Relaxed structures: P63/mmc Mg(0001) on Pa-3 CoS2(100)

14 cells of Mg(0001) on 4 of CoS2(100), with [1-100] along [010]; the film is strained by +1.1% and +0.1% in the plane and −0.2% along its normal. The learned potential PET-MAD placed the film on the substrate, for up to three pairs of terminations. DFT then relaxed up to 6 Å on each side of the interface, with the rest of the substrate held and the rest of the film rigid, and the same atoms of each slab alone.

The strained slab of P63/mmc Mg(0001) alone (Mg70), relaxed in r2SCAN+rVV10:
70
Lattice="5.5044 0 0 0 22.0174 0 0 0 24" pbc="T T F"
Mg 1.163 0.749 6.808
Mg 3.915 2.324 6.804
Mg 1.163 3.897 6.805
Mg 3.916 5.468 6.806
Mg 1.164 7.041 6.804
Mg 3.917 8.614 6.805
Mg 1.166 10.188 6.807
Mg 3.917 11.761 6.805
Mg 1.167 13.334 6.808
Mg 3.92 14.905 6.805
Mg 1.166 16.48 6.807
Mg 3.912 18.049 6.805
Mg 1.163 19.622 6.803
Mg 3.915 21.196 6.804
Mg 4.848 0.749 9.415
Mg 2.097 2.321 9.414
Mg 4.848 3.891 9.415
Mg 2.094 5.467 9.414
Mg 4.847 7.037 9.414
Mg 2.094 8.61 9.414
Mg 4.845 10.183 9.415
Mg 2.091 11.755 9.414
Mg 4.847 13.328 9.416
Mg 2.098 14.902 9.415
Mg 4.852 16.477 9.412
Mg 2.096 18.05 9.416
Mg 4.847 19.621 9.412
Mg 2.093 21.194 9.414
Mg 1.161 0.749 11.999
Mg 3.913 2.321 11.999
Mg 1.161 3.894 11.999
Mg 3.913 5.467 11.999
Mg 1.161 7.039 11.999
Mg 3.913 8.612 11.999
Mg 1.161 10.185 11.999
Mg 3.913 11.758 11.999
Mg 1.161 13.33 11.999
Mg 3.913 14.903 11.999
Mg 1.161 16.476 11.999
Mg 3.913 18.048 11.999
Mg 1.161 19.621 11.999
Mg 3.913 21.194 11.999
Mg 4.839 0.745 14.588
Mg 2.087 2.318 14.588
Mg 4.839 3.891 14.588
Mg 2.087 5.463 14.588
Mg 4.839 7.036 14.588
Mg 2.087 8.609 14.588
Mg 4.839 10.181 14.588
Mg 2.087 11.754 14.588
Mg 4.839 13.327 14.588
Mg 2.087 14.899 14.588
Mg 4.839 16.472 14.588
Mg 2.087 18.045 14.588
Mg 4.839 19.617 14.588
Mg 2.087 21.19 14.588
Mg 1.161 0.749 17.197
Mg 3.913 2.321 17.197
Mg 1.161 3.894 17.197
Mg 3.913 5.467 17.197
Mg 1.161 7.039 17.197
Mg 3.913 8.612 17.197
Mg 1.161 10.185 17.197
Mg 3.913 11.758 17.197
Mg 1.161 13.33 17.197
Mg 3.913 14.903 17.197
Mg 1.161 16.476 17.197
Mg 3.913 18.048 17.197
Mg 1.161 19.621 17.197
Mg 3.913 21.194 17.197
